Relaxed structures from a DFT study of I on O's site at the prismatic stacking fault on (11-20) in ZnO (P63mc)

They can include metastable forms and reference structures, such as a clean host or a free molecule. Learned potentials proposed many of the starting structures, and made any amorphous part.

A guest at one site (IO119Zn120, charge +1), relaxed in r2SCAN:
240
Lattice="10.4233 0 0 0 11.2085 0 -2.6058 0 24.4823" pbc="T T T"
Zn 0.007 0.94 0.682
O 3.246 0.937 0.673
Zn 5.222 0.94 0.692
O 8.456 0.937 0.692
O 0.637 4.684 0.68
Zn 2.612 4.686 0.662
O 5.85 4.684 0.684
Zn 7.825 4.681 0.679
Zn 0.006 6.549 0.684
O 3.244 6.548 0.685
Zn 5.221 6.548 0.688
O 8.455 6.545 0.693
O 0.639 10.284 0.691
Zn 2.615 10.282 0.682
O 5.85 10.284 0.696
Zn 7.826 10.281 0.688
O 0.632 1.887 2.298
Zn 2.607 1.894 2.255
O 5.849 1.889 2.302
Zn 7.824 1.885 2.289
O 8.449 3.75 2.303
Zn 0 3.753 2.287
O 3.241 3.754 2.282
Zn 5.218 3.753 2.292
O 0.633 7.489 2.302
Zn 2.609 7.494 2.281
O 5.845 7.49 2.304
Zn 7.821 7.486 2.296
Zn 0.004 9.354 2.3
O 3.24 9.355 2.307
Zn 5.217 9.354 2.306
O 8.452 9.351 2.311
O 3.245 0.949 3.863
Zn 5.22 0.948 3.902
Zn -0.007 0.952 3.898
O 8.444 0.951 3.915
O 0.624 4.691 3.909
Zn 2.598 4.714 3.862
O 5.838 4.697 3.91
Zn 7.814 4.691 3.905
Zn -0.005 6.557 3.908
O 3.233 6.575 3.914
Zn 5.212 6.563 3.914
O 8.444 6.555 3.922
O 0.626 10.296 3.924
Zn 2.602 10.301 3.902
O 5.843 10.293 3.928
Zn 7.819 10.291 3.913
Zn 2.608 1.913 5.414
O 0.633 1.889 5.529
O 5.817 1.891 5.532
Zn 7.79 1.893 5.506
Zn -0.017 3.753 5.509
O 3.222 3.778 5.488
Zn 5.202 3.763 5.513
O 8.433 3.751 5.533
O 0.618 7.496 5.533
O 5.836 7.506 5.534
Zn 7.811 7.498 5.521
Zn 2.592 7.556 5.486
Zn -0.011 9.36 5.526
Zn 5.203 9.368 5.536
O 8.438 9.364 5.544
O 3.227 9.411 5.551
Zn 2.579 4.838 7.006
Zn -0.045 0.907 7.084
O 8.425 0.932 7.113
O 3.226 0.993 7.076
O 0.61 4.693 7.129
O 5.828 4.698 7.132
Zn 7.797 4.706 7.125
Zn -0.025 6.562 7.136
Zn 5.212 6.565 7.139
O 8.429 6.567 7.15
O 3.238 6.663 7.117
Zn 7.778 10.284 7.145
Zn 5.217 0.963 7.155
O 0.63 10.28 7.162
Zn 2.602 10.326 7.17
O 5.803 10.294 7.181
Zn 2.382 2.175 8.315
O 3.218 3.923 8.615
O 0.503 1.879 8.744
O 5.953 1.906 8.727
Zn 7.95 1.915 8.726
Zn 5.203 3.748 8.741
Zn -0.025 3.812 8.775
O 8.44 3.8 8.767
O 0.629 7.472 8.771
Zn 2.604 7.497 8.764
O 5.822 7.486 8.78
Zn 7.798 7.47 8.778
Zn -0.009 9.33 8.755
O 8.444 9.34 8.752
O 3.214 9.404 8.825
Zn 5.198 9.353 8.798
Zn 2.632 4.701 10.327
Zn 0.004 0.941 10.396
Zn 5.859 0.978 10.393
O 8.415 0.953 10.393
O 0.661 4.636 10.373
O 5.825 4.615 10.363
Zn 7.795 4.653 10.377
Zn -0.002 6.587 10.374
Zn 5.219 6.587 10.381
O 8.452 6.613 10.386
O 3.243 6.662 10.394
Zn 7.876 10.125 10.398
O 0.612 10.183 10.409
O 5.89 10.187 10.412
Zn 2.54 9.974 10.508
I 3.298 1.689 10.685
Zn 0.014 4.634 12.246
O 3.23 4.641 12.246
Zn 5.201 4.635 12.247
O 8.463 4.591 12.235
O 0.623 6.611 12.247
O 5.861 6.584 12.245
O 5.996 0.904 12.342
Zn 2.59 6.557 12.274
Zn 7.832 6.558 12.264
Zn -0.048 10.102 12.281
O 3.211 10.115 12.31
O 8.434 10.107 12.261
Zn 5.221 10.236 12.278
O 0.469 0.873 12.353
Zn 7.973 0.873 12.361
Zn 2.325 0.617 12.828
O 0.641 3.731 13.838
Zn 2.625 3.687 13.828
O 5.808 3.711 13.833
Zn 7.785 3.722 13.833
Zn 5.212 1.832 13.865
Zn -0.041 1.905 13.949
O 8.432 1.862 13.93
Zn -0.023 7.433 13.879
O 3.24 7.385 13.891
Zn 5.213 7.431 13.86
O 8.43 7.429 13.877
O 0.633 9.304 13.893
O 5.794 9.316 13.875
Zn 7.764 9.277 13.895
O 3.228 1.803 14.026
Zn 2.599 9.2 13.971
O 0.627 0.909 15.511
O 5.816 0.914 15.505
Zn 7.785 0.898 15.53
Zn -0.01 4.647 15.477
O 3.226 4.606 15.473
Zn 5.199 4.639 15.478
O 8.439 4.629 15.46
O 0.621 6.51 15.486
Zn 2.595 6.459 15.516
O 5.83 6.505 15.481
Zn 7.803 6.488 15.502
O 3.215 10.237 15.509
O 8.424 10.243 15.475
Zn -0.027 10.259 15.505
Zn 5.196 10.259 15.51
Zn 2.598 0.893 15.668
O 8.44 1.845 17.115
Zn -0.012 1.852 17.135
Zn 5.221 1.858 17.132
O 0.623 3.714 17.086
Zn 2.601 3.717 17.116
O 5.843 3.721 17.089
Zn 7.819 3.715 17.096
Zn -0.007 7.449 17.105
O 3.23 7.438 17.095
Zn 5.208 7.445 17.101
O 8.441 7.447 17.091
O 0.619 9.317 17.101
Zn 2.594 9.295 17.141
O 5.834 9.314 17.103
Zn 7.811 9.311 17.112
O 3.248 1.863 17.198
O 0.63 0.91 18.729
O 5.847 0.91 18.732
Zn 7.82 0.911 18.739
O -1.973 4.655 18.702
Zn 0.003 4.656 18.71
O 3.24 4.659 18.715
Zn 5.216 4.656 18.713
O 0.632 6.521 18.712
Zn 2.608 6.52 18.731
O 5.843 6.522 18.713
Zn 7.819 6.52 18.72
O -1.977 10.254 18.711
Zn -0.002 10.254 18.725
O 3.237 10.252 18.726
Zn 5.215 10.255 18.726
Zn 2.603 0.904 18.79
O -1.969 1.863 20.334
Zn 0.004 1.862 20.34
Zn 5.222 1.86 20.343
O 0.638 3.725 20.32
Zn 2.615 3.728 20.337
O 5.849 3.726 20.325
Zn 7.825 3.728 20.326
O -1.97 7.462 20.323
Zn 0.005 7.46 20.329
O 3.244 7.462 20.33
Zn 5.22 7.46 20.331
O 0.636 9.325 20.333
O 5.847 9.326 20.336
Zn 7.823 9.326 20.337
O 3.247 1.866 20.365
Zn 2.612 9.323 20.351
O 0.639 0.924 21.944
O -1.966 4.669 21.934
Zn 0.009 4.668 21.931
O 3.247 4.671 21.942
Zn 5.222 4.667 21.939
O 0.64 6.532 21.941
O 5.851 6.532 21.945
Zn 7.827 6.534 21.944
O -1.967 10.271 21.942
Zn 0.008 10.269 21.944
Zn 5.222 10.269 21.948
Zn 2.614 0.926 21.971
O 5.853 0.925 21.953
Zn 7.827 0.928 21.95
Zn 2.616 6.533 21.95
O 3.246 10.271 21.951
Zn 0.008 1.874 23.544
O 0.64 3.736 23.546
Zn 7.827 3.74 23.55
Zn 0.009 7.476 23.547
O -1.967 1.875 23.556
O 3.249 1.877 23.568
Zn 5.223 1.872 23.558
Zn 2.617 3.74 23.556
O 5.851 3.737 23.557
O -1.967 7.477 23.553
O 3.246 7.477 23.557
Zn 5.222 7.474 23.554
O 0.64 9.339 23.56
Zn 2.616 9.34 23.567
O 5.852 9.339 23.564
Zn 7.827 9.342 23.559

A guest at one site (IO119Zn120, charge +1), relaxed in r2SCAN:
240
Lattice="10.4233 0 0 0 11.2085 0 -2.6058 0 24.4823" pbc="T T T"
Zn 2.604 4.674 0.629
Zn 0.001 0.928 0.669
O 3.239 0.923 0.669
Zn 5.215 0.928 0.677
O 8.45 0.926 0.681
O 0.63 4.673 0.675
O 5.846 4.673 0.679
Zn 7.819 4.671 0.664
Zn -0.001 6.538 0.673
O 3.238 6.534 0.669
Zn 5.214 6.536 0.678
O 8.448 6.535 0.689
O 0.631 10.273 0.687
Zn 2.607 10.271 0.662
O 5.844 10.273 0.691
Zn 7.819 10.27 0.679
O 3.241 3.713 2.226
O 0.621 1.865 2.295
Zn 2.597 1.857 2.266
O 5.839 1.859 2.304
Zn 7.814 1.861 2.283
Zn -0.013 3.728 2.265
Zn 5.215 3.722 2.272
O 8.439 3.729 2.285
O 0.621 7.468 2.302
Zn 2.596 7.478 2.26
O 5.836 7.471 2.302
Zn 7.811 7.469 2.292
Zn -0.007 9.333 2.286
O 3.231 9.337 2.284
Zn 5.208 9.337 2.293
O 8.442 9.332 2.302
Zn 2.595 4.662 3.78
Zn -0.015 0.921 3.89
O 3.222 0.942 3.897
Zn 5.196 0.927 3.905
O 8.433 0.93 3.911
O 0.622 4.662 3.897
O 5.814 4.658 3.904
Zn 7.785 4.666 3.874
Zn -0.023 6.526 3.897
O 3.219 6.522 3.878
Zn 5.198 6.528 3.896
O 8.427 6.526 3.922
O 0.614 10.266 3.917
Zn 2.589 10.294 3.868
O 5.833 10.274 3.916
Zn 7.807 10.273 3.9
O 3.207 3.739 5.431
Zn 2.584 7.521 5.432
O 0.627 1.845 5.527
Zn 7.757 1.849 5.507
Zn 2.604 1.853 5.518
Zn -0.049 3.68 5.452
Zn 5.199 3.737 5.526
O 8.419 3.703 5.483
O 0.611 7.456 5.527
O 5.809 7.454 5.528
Zn 7.78 7.477 5.513
Zn -0.032 9.323 5.511
O 3.236 9.344 5.469
Zn 5.211 9.329 5.517
O 8.421 9.335 5.529
O 5.784 1.856 5.554
Zn 2.36 4.905 6.709
O 3.205 0.826 7.101
Zn -0.049 0.865 7.073
O 8.42 0.901 7.102
O 0.474 4.672 7.106
O 5.94 4.676 7.096
Zn 7.926 4.719 7.059
Zn 5.192 6.5 7.132
O 3.2 6.606 7.083
Zn 2.585 10.156 7.101
Zn 7.778 10.244 7.147
Zn 5.193 0.896 7.164
Zn -0.056 6.593 7.159
O 8.411 6.597 7.168
O 0.611 10.226 7.154
O 5.807 10.233 7.163
Zn 2.377 1.3 8.782
O 0.493 1.781 8.77
O 5.946 1.765 8.775
Zn 7.936 1.762 8.777
Zn -0.026 3.705 8.773
I 3.304 3.715 8.818
Zn 5.922 3.714 8.793
O 8.368 3.736 8.772
Zn 2.596 7.441 8.773
O 5.786 7.423 8.772
O 0.62 7.451 8.786
Zn 7.758 7.489 8.804
Zn -0.022 9.325 8.794
O 3.212 9.311 8.766
Zn 5.189 9.306 8.791
O 8.427 9.348 8.779
O 3.256 0.803 10.388
Zn -0.02 0.913 10.439
Zn 5.232 0.906 10.357
O 8.455 0.952 10.424
O 0.431 4.642 10.424
O 5.991 4.672 10.447
Zn 7.982 4.697 10.443
Zn 5.192 6.577 10.406
Zn -0.034 6.682 10.433
O 8.44 6.687 10.432
O 0.645 10.158 10.411
O 5.851 10.151 10.403
Zn 7.819 10.191 10.412
O 3.205 6.722 10.477
Zn 2.619 10.044 10.46
Zn 2.3 4.9 10.775
O 5.83 0.973 12.238
Zn 2.631 0.889 12.273
Zn 7.797 0.94 12.289
O 0.663 0.963 12.267
Zn 5.243 4.681 12.286
O 8.438 4.696 12.337
O 0.691 6.639 12.268
Zn 7.765 6.64 12.3
O 5.808 6.659 12.278
O 3.253 10.132 12.303
Zn 0.004 10.214 12.293
Zn 5.227 10.208 12.281
O 8.46 10.196 12.272
Zn -0.05 4.725 12.384
O 3.271 4.763 12.411
Zn 2.68 6.791 12.381
Zn 0.001 1.879 13.846
O 3.224 1.86 13.835
Zn 5.203 1.878 13.84
O 8.445 1.865 13.85
O 0.635 3.747 13.881
Zn 2.612 3.733 13.912
O 5.826 3.747 13.868
Zn 7.796 3.723 13.889
Zn -0.004 7.491 13.892
Zn 5.229 7.514 13.924
O 8.45 7.48 13.892
Zn 7.825 9.346 13.896
O 0.624 9.354 13.897
O 5.855 9.375 13.897
O 3.26 7.538 14.008
Zn 2.591 9.381 13.96
Zn 7.813 0.944 15.49
O 0.626 0.96 15.472
Zn 2.599 0.965 15.495
O 5.84 0.968 15.468
Zn -0.006 4.674 15.515
O 3.236 4.664 15.525
Zn 5.208 4.682 15.502
O 8.446 4.661 15.492
O 0.624 6.539 15.491
O 5.852 6.54 15.505
Zn 7.825 6.525 15.51
Zn -0.007 10.308 15.515
O 3.243 10.32 15.535
Zn 5.216 10.314 15.513
O 8.446 10.291 15.499
Zn 2.597 6.517 15.557
Zn 0.001 1.876 17.104
O 3.242 1.879 17.103
Zn 5.217 1.881 17.101
O 8.45 1.874 17.095
O 0.634 3.738 17.108
Zn 2.608 3.737 17.14
O 5.846 3.745 17.103
Zn 7.819 3.737 17.116
Zn 0.005 7.485 17.111
O 3.242 7.486 17.133
Zn 5.218 7.484 17.118
O 8.454 7.481 17.104
O 0.637 9.348 17.099
Zn 2.614 9.349 17.13
O 5.846 9.35 17.103
Zn 7.821 9.344 17.112
O 0.639 0.935 18.705
Zn 2.615 0.938 18.719
O 5.85 0.939 18.706
Zn 7.825 0.936 18.713
O -1.969 4.679 18.717
Zn 0.005 4.68 18.721
O 3.247 4.683 18.733
Zn 5.222 4.68 18.721
O 0.638 6.542 18.714
Zn 2.614 6.544 18.743
O 5.852 6.544 18.722
Zn 7.826 6.544 18.722
O -1.967 10.281 18.717
Zn 0.008 10.281 18.72
O 3.247 10.286 18.733
Zn 5.221 10.283 18.724
O -1.966 1.873 20.323
Zn 0.01 1.87 20.321
O 3.247 1.873 20.329
Zn 5.222 1.871 20.324
O 0.641 3.733 20.319
Zn 2.616 3.736 20.338
O 5.852 3.735 20.326
Zn 7.826 3.736 20.326
O -1.966 7.48 20.33
Zn 0.009 7.479 20.327
O 3.248 7.483 20.344
Zn 5.223 7.479 20.336
O 0.641 9.341 20.324
Zn 2.616 9.345 20.34
O 5.853 9.343 20.33
Zn 7.828 9.344 20.33
O 0.641 0.931 21.93
Zn 2.616 0.935 21.939
O 5.852 0.933 21.936
Zn 7.827 0.935 21.933
O -1.967 4.675 21.937
Zn 0.007 4.673 21.922
O 3.248 4.676 21.945
Zn 5.222 4.673 21.935
O 0.64 6.535 21.934
Zn 2.616 6.538 21.947
O 5.852 6.537 21.945
Zn 7.826 6.539 21.938
O -1.966 10.28 21.943
Zn 0.009 10.278 21.933
Zn 5.222 10.278 21.942
O 3.247 10.281 21.95
Zn 0.008 1.865 23.537
Zn 5.218 1.866 23.546
O 0.64 3.727 23.526
Zn 2.614 3.732 23.545
O 5.849 3.73 23.548
Zn 7.822 3.732 23.538
Zn 0.005 7.475 23.536
O 0.638 9.335 23.544
Zn 7.823 9.34 23.547
O -1.968 1.869 23.551
O 3.243 1.869 23.557
O -1.97 7.476 23.554
O 3.243 7.476 23.56
Zn 5.218 7.474 23.551
Zn 2.614 9.339 23.553
O 5.849 9.337 23.556

A guest at one site (IO119Zn120, charge +1), relaxed in r2SCAN:
240
Lattice="10.4233 0 0 0 11.2085 0 -2.6058 0 24.4823" pbc="T T T"
Zn 0.013 0.933 0.707
O 3.254 0.929 0.727
Zn 5.229 0.934 0.71
O 8.462 0.931 0.702
O 0.645 4.678 0.698
Zn 2.62 4.678 0.72
O 5.856 4.676 0.702
Zn 7.831 4.675 0.704
Zn 0.013 6.541 0.699
O 3.253 6.538 0.706
Zn 5.228 6.541 0.702
O 8.462 6.538 0.695
O 0.646 10.28 0.695
Zn 2.622 10.276 0.712
O 5.857 10.278 0.696
Zn 7.832 10.276 0.702
O 0.648 1.875 2.309
Zn 2.622 1.873 2.333
O 5.86 1.873 2.316
Zn 7.834 1.871 2.315
Zn 0.016 3.738 2.31
O 3.254 3.735 2.321
Zn 5.23 3.737 2.316
O 8.464 3.735 2.31
O 0.648 7.478 2.304
Zn 2.623 7.476 2.319
O 5.86 7.477 2.311
Zn 7.834 7.475 2.31
Zn 0.017 9.34 2.309
O 3.255 9.338 2.318
Zn 5.23 9.34 2.312
O 8.465 9.338 2.309
Zn 0.016 0.929 3.913
O 3.256 0.929 3.935
Zn 5.23 0.93 3.924
O 8.464 0.93 3.923
O 0.648 4.675 3.918
Zn 2.624 4.675 3.93
O 5.86 4.672 3.928
Zn 7.834 4.673 3.922
Zn 0.016 6.537 3.912
O 3.255 6.537 3.926
Zn 5.23 6.536 3.92
O 8.465 6.536 3.92
O 0.648 10.276 3.919
Zn 2.624 10.276 3.928
O 5.86 10.274 3.925
Zn 7.834 10.274 3.921
O 0.648 1.871 5.519
Zn 2.623 1.874 5.538
O 5.857 1.867 5.538
Zn 7.831 1.871 5.528
Zn 0.015 3.732 5.522
O 3.253 3.736 5.542
Zn 5.228 3.731 5.535
O 8.463 3.734 5.536
O 0.648 7.474 5.523
Zn 2.623 7.476 5.534
O 5.858 7.47 5.537
Zn 7.833 7.474 5.529
Zn 0.016 9.335 5.525
O 3.252 9.34 5.544
Zn 5.227 9.333 5.532
O 8.464 9.338 5.536
Zn 0.007 0.923 7.107
Zn 5.221 0.92 7.133
O 8.458 0.936 7.144
O 0.644 4.661 7.138
Zn 2.617 4.678 7.143
Zn 7.828 4.674 7.138
Zn 0.011 6.519 7.113
O 3.251 6.539 7.148
Zn 5.223 6.518 7.132
O 8.462 6.535 7.144
O 0.643 10.273 7.141
Zn 2.617 10.287 7.142
Zn 7.826 10.283 7.135
O 3.25 0.939 7.153
O 5.855 4.658 7.156
O 5.853 10.266 7.152
O 0.651 1.863 8.719
Zn 0.013 3.723 8.749
O 0.657 7.473 8.716
O 5.859 7.46 8.75
Zn 0.013 9.325 8.741
Zn 2.624 1.879 8.766
O 5.855 1.856 8.756
Zn 7.826 1.874 8.754
O 3.254 3.742 8.763
Zn 5.227 3.723 8.771
O 8.462 3.737 8.761
Zn 2.63 7.484 8.757
Zn 7.829 7.474 8.751
Zn 5.223 9.321 8.757
O 8.464 9.337 8.751
O 3.251 9.351 8.764
Zn 0.018 0.905 10.251
Zn 5.227 0.937 10.321
O 8.475 0.965 10.342
O 0.665 4.641 10.324
Zn 7.841 4.635 10.345
Zn 2.633 4.653 10.34
Zn 0.019 6.603 10.293
Zn 5.247 6.573 10.341
Zn 7.837 10.211 10.342
O 3.263 0.978 10.362
O 5.875 4.608 10.372
O 3.281 6.607 10.359
O 8.475 6.598 10.362
O 0.657 10.179 10.362
Zn 2.626 10.235 10.356
O 5.868 10.187 10.371
O 0.657 1.03 12.115
Zn 7.798 0.926 12.182
Zn 2.639 0.991 12.231
O 5.852 0.96 12.2
O 3.241 4.624 12.226
O 8.49 4.605 12.224
Zn 0.032 4.748 12.17
Zn 5.203 4.656 12.218
Zn 2.644 6.598 12.214
O 5.864 6.605 12.225
Zn 7.825 6.574 12.215
O 0.675 6.656 12.16
Zn 0.041 10.233 12.226
Zn 5.184 10.224 12.217
O 8.494 10.21 12.225
O 3.216 10.225 12.255
Zn -0.241 2.174 13.319
O 3.356 1.898 13.785
Zn 5.339 1.932 13.759
O 8.315 1.894 13.794
Zn 2.607 3.723 13.814
O 0.619 3.849 13.782
Zn 7.78 3.817 13.835
Zn 0 7.388 13.79
O 8.448 7.436 13.84
Zn 5.192 7.455 13.824
O 0.62 9.266 13.812
O 5.834 9.32 13.798
Zn 7.788 9.289 13.755
O 5.826 3.814 13.85
O 3.22 7.447 13.852
Zn 2.609 9.324 13.855
I 0.678 0.977 15.448
Zn 3.305 0.924 15.474
O 5.78 0.947 15.471
Zn 7.809 0.929 15.471
O 3.178 4.638 15.472
Zn -0.002 4.66 15.483
Zn 5.15 4.702 15.477
O 8.446 4.669 15.473
O 0.603 6.536 15.466
Zn 2.582 6.518 15.47
Zn 7.792 6.536 15.471
O 5.819 6.557 15.468
Zn -0.232 9.777 15.473
O 3.355 10.191 15.469
Zn 5.347 10.188 15.47
O 8.296 10.206 15.464
O 8.298 1.894 17.144
Zn 2.595 3.724 17.119
O 5.818 3.805 17.093
Zn 7.774 3.816 17.102
Zn -0.01 7.372 17.141
O 8.437 7.445 17.095
O 3.207 7.45 17.086
Zn 5.18 7.452 17.104
O 0.608 9.252 17.129
Zn 2.599 9.328 17.074
O 5.823 9.316 17.14
O 3.35 1.901 17.155
Zn 5.341 1.921 17.18
O 0.603 3.833 17.174
Zn 7.779 9.297 17.165
Zn -0.238 2.131 17.565
Zn 2.602 0.955 18.721
O -1.984 4.675 18.735
O 3.212 4.671 18.729
Zn 5.183 4.687 18.747
Zn 2.614 6.546 18.735
O 5.824 6.546 18.723
Zn 7.794 6.542 18.74
O -1.966 10.268 18.718
Zn 0.013 10.277 18.724
O 3.185 10.28 18.693
Zn 5.16 10.266 18.737
O 5.823 0.911 18.767
Zn 7.778 0.893 18.795
O 0.612 0.955 18.832
Zn -0.012 4.744 18.828
O 0.639 6.567 18.779
O 3.217 1.87 20.348
O 5.83 3.735 20.335
O -1.983 7.48 20.335
O 3.236 7.488 20.338
Zn 2.6 9.35 20.342
O 5.837 9.349 20.334
O 0.625 9.365 20.347
O -1.975 1.874 20.353
Zn 5.188 1.874 20.375
O 0.622 3.736 20.376
Zn 2.602 3.739 20.359
Zn 7.803 3.737 20.358
Zn -0.008 7.51 20.383
Zn 5.21 7.484 20.352
Zn 7.812 9.344 20.354
Zn -0.002 1.875 20.48
O 5.845 6.54 21.949
O 3.242 10.276 21.948
O 0.645 0.921 22.029
Zn 2.619 0.931 21.98
O 5.842 0.936 21.965
Zn 7.813 0.936 21.983
O -1.976 4.677 21.953
Zn -0.001 4.689 21.996
O 3.238 4.68 21.956
Zn 5.213 4.677 21.964
O 0.634 6.547 21.965
Zn 2.611 6.547 21.959
Zn 7.819 6.542 21.962
O -1.975 10.283 21.952
Zn 0.001 10.275 21.981
Zn 5.217 10.277 21.964
O -1.967 1.879 23.574
Zn 0.007 1.88 23.627
O 3.248 1.878 23.577
Zn 5.221 1.876 23.587
O 0.641 3.74 23.584
Zn 2.617 3.741 23.579
O 5.85 3.74 23.565
Zn 7.824 3.743 23.578
O -1.966 7.478 23.563
Zn 0.01 7.477 23.59
O 3.246 7.478 23.566
Zn 5.221 7.475 23.573
O 0.642 9.337 23.578
Zn 2.618 9.342 23.573
O 5.852 9.339 23.565
Zn 7.827 9.342 23.576

A guest at one site (IO119Zn120, charge +1), relaxed in r2SCAN:
240
Lattice="10.4233 0 0 0 11.2085 0 -2.6058 0 24.4823" pbc="T T T"
Zn 2.599 4.668 0.538
Zn 7.79 4.668 0.643
O 3.223 6.529 0.64
Zn 2.593 10.302 0.632
Zn -0.01 0.929 0.66
O 3.227 0.949 0.667
Zn 5.201 0.935 0.674
O 8.438 0.934 0.68
O 0.626 4.667 0.663
O 5.819 4.664 0.671
Zn -0.019 6.531 0.657
Zn 5.203 6.533 0.659
O 8.431 6.528 0.681
O 0.618 10.273 0.678
O 5.838 10.281 0.679
Zn 7.812 10.277 0.663
Zn -0.044 3.685 2.22
O 3.213 3.745 2.184
O 8.424 3.702 2.25
Zn 2.59 7.532 2.193
O 3.24 9.354 2.234
Zn 7.761 1.849 2.279
O 0.635 1.851 2.296
Zn 2.613 1.858 2.292
O 5.786 1.864 2.324
Zn 5.203 3.747 2.296
O 0.617 7.466 2.282
O 5.813 7.462 2.291
Zn 7.784 7.477 2.271
Zn -0.028 9.333 2.273
Zn 5.215 9.338 2.28
O 8.425 9.336 2.29
Zn 2.36 4.92 3.452
Zn -0.044 0.879 3.848
Zn 7.943 4.71 3.838
O 3.203 6.619 3.845
O 3.208 0.826 3.882
Zn 5.2 0.909 3.941
O 8.423 0.896 3.873
O 0.475 4.684 3.873
O 5.952 4.692 3.862
Zn 5.196 6.514 3.899
Zn -0.048 6.608 3.916
O 8.419 6.595 3.923
O 0.613 10.235 3.918
Zn 2.59 10.154 3.873
O 5.809 10.241 3.928
Zn 7.782 10.238 3.911
Zn 2.367 1.335 5.544
O 0.476 1.789 5.548
O 5.952 1.774 5.548
Zn 7.945 1.76 5.547
Zn -0.014 3.723 5.549
Zn 5.917 3.72 5.547
O 8.376 3.731 5.549
Zn 2.603 7.435 5.548
O 5.776 7.428 5.549
O 0.625 7.459 5.547
Zn 7.751 7.482 5.547
Zn -0.029 9.328 5.545
O 3.204 9.314 5.545
Zn 5.184 9.311 5.547
O 8.418 9.34 5.547
I 3.286 3.745 5.557
Zn 5.2 0.896 7.148
O 3.21 0.825 7.205
Zn -0.046 0.864 7.239
O 8.423 0.898 7.219
O 0.473 4.68 7.226
O 5.955 4.688 7.234
Zn 5.195 6.507 7.195
Zn -0.051 6.602 7.173
O 8.419 6.604 7.173
O 0.615 10.223 7.176
Zn 2.589 10.155 7.215
O 5.811 10.231 7.167
Zn 7.781 10.243 7.179
Zn 7.943 4.721 7.254
O 3.206 6.631 7.251
Zn 2.352 4.943 7.653
O 0.646 1.84 8.788
Zn 2.622 1.859 8.799
O 5.798 1.855 8.764
Zn 7.769 1.853 8.822
Zn 5.215 3.738 8.806
O 8.432 3.707 8.84
O 0.632 7.454 8.808
O 5.824 7.453 8.806
Zn 7.793 7.483 8.838
Zn -0.018 9.321 8.832
Zn 5.228 9.329 8.828
O 8.438 9.342 8.801
Zn -0.04 3.672 8.884
O 3.224 3.748 8.897
Zn 2.602 7.539 8.922
O 3.254 9.362 8.856
Zn 0.019 0.966 10.407
O 3.26 1.019 10.412
Zn 5.227 0.978 10.4
O 8.475 0.997 10.4
O 0.667 4.594 10.419
O 5.85 4.595 10.418
Zn 7.813 4.619 10.432
Zn 0.014 6.554 10.409
O 3.256 6.562 10.435
Zn 5.226 6.56 10.414
O 8.472 6.574 10.395
O 0.654 10.216 10.4
O 5.875 10.232 10.401
Zn 7.842 10.245 10.407
Zn 2.62 10.278 10.43
Zn 2.634 4.574 10.54
O 0.667 0.999 12.26
Zn 2.636 0.988 12.292
O 5.876 1.01 12.256
Zn 7.844 0.973 12.277
Zn 0.019 4.643 12.3
O 3.287 4.63 12.35
Zn 5.256 4.645 12.307
O 8.478 4.613 12.278
O 0.661 6.596 12.265
Zn 2.629 6.586 12.31
O 5.882 6.602 12.266
Zn 7.85 6.576 12.279
Zn 0.028 10.248 12.281
O 3.276 10.239 12.279
O 8.484 10.222 12.263
Zn 5.245 10.258 12.279
Zn 0.014 1.876 13.862
O 3.257 1.865 13.886
Zn 5.231 1.881 13.864
O 8.466 1.859 13.869
O 0.645 3.741 13.877
Zn 2.616 3.72 13.917
O 5.866 3.743 13.889
Zn 7.837 3.723 13.876
Zn 0.015 7.49 13.861
O 3.257 7.483 13.885
Zn 5.231 7.492 13.861
O 8.466 7.471 13.866
Zn 2.624 9.346 13.869
Zn 7.833 9.335 13.859
O 0.65 9.352 13.866
O 5.861 9.357 13.865
O 0.643 0.939 15.475
Zn 2.616 0.923 15.498
O 5.855 0.941 15.478
Zn 7.827 0.922 15.486
Zn 0.009 4.689 15.489
O 3.252 4.677 15.507
Zn 5.224 4.689 15.497
O 8.461 4.672 15.483
O 0.644 6.548 15.472
Zn 2.618 6.537 15.496
Zn 7.827 6.532 15.483
O 5.854 6.551 15.477
Zn 0.01 10.288 15.483
O 3.251 10.274 15.486
Zn 5.223 10.288 15.486
O 8.46 10.27 15.476
Zn 0.013 1.873 17.088
O 3.251 1.87 17.098
Zn 5.226 1.874 17.093
O 8.461 1.869 17.089
O 0.645 3.735 17.083
Zn 2.619 3.733 17.11
O 5.857 3.737 17.095
Zn 7.83 3.733 17.092
Zn 0.013 7.481 17.086
O 3.251 7.479 17.098
Zn 5.226 7.481 17.093
O 8.461 7.475 17.088
O 0.644 9.343 17.085
Zn 2.62 9.34 17.098
O 5.856 9.344 17.09
Zn 7.831 9.339 17.09
O 0.644 0.932 18.697
Zn 2.619 0.933 18.709
O 5.855 0.934 18.705
Zn 7.83 0.933 18.701
O -1.964 4.675 18.702
Zn 0.011 4.676 18.687
O 3.252 4.677 18.713
Zn 5.226 4.676 18.703
O 0.644 6.538 18.694
Zn 2.62 6.539 18.706
O 5.855 6.54 18.704
Zn 7.83 6.539 18.699
O -1.963 10.278 18.703
Zn 0.012 10.279 18.695
O 3.25 10.279 18.708
Zn 5.225 10.278 18.703
O -1.965 1.87 20.317
Zn 0.012 1.867 20.304
O 3.247 1.87 20.324
Zn 5.222 1.868 20.313
O 0.644 3.729 20.29
Zn 2.618 3.734 20.314
O 5.853 3.732 20.315
Zn 7.826 3.733 20.304
O -1.966 7.477 20.314
Zn 0.009 7.478 20.297
O 3.247 7.478 20.32
Zn 5.221 7.476 20.312
O 0.642 9.338 20.307
Zn 2.618 9.341 20.315
O 5.852 9.34 20.318
Zn 7.826 9.341 20.31
O 0.637 0.926 21.919
Zn 2.613 0.93 21.928
O 5.848 0.929 21.931
Zn 7.822 0.931 21.919
O -1.972 4.676 21.922
Zn 0.002 4.679 21.874
O 3.244 4.677 21.927
Zn 5.218 4.674 21.913
O 0.636 6.538 21.913
Zn 2.613 6.539 21.922
O 5.846 6.538 21.932
Zn 7.82 6.541 21.917
O -1.971 10.275 21.931
Zn 0.005 10.274 21.908
O 3.242 10.275 21.934
Zn 5.217 10.273 21.924
O -1.98 1.87 23.544
Zn -0.004 1.861 23.517
Zn 5.213 1.864 23.534
O 0.641 3.716 23.469
Zn 2.614 3.726 23.522
O 5.838 3.732 23.534
Zn 7.809 3.732 23.514
O -1.98 7.472 23.544
Zn -0.005 7.484 23.504
O 3.234 7.476 23.546
Zn 5.209 7.473 23.535
O 0.63 9.342 23.531
Zn 2.607 9.342 23.539
O 5.84 9.336 23.547
Zn 7.814 9.338 23.532
O 3.238 1.863 23.553
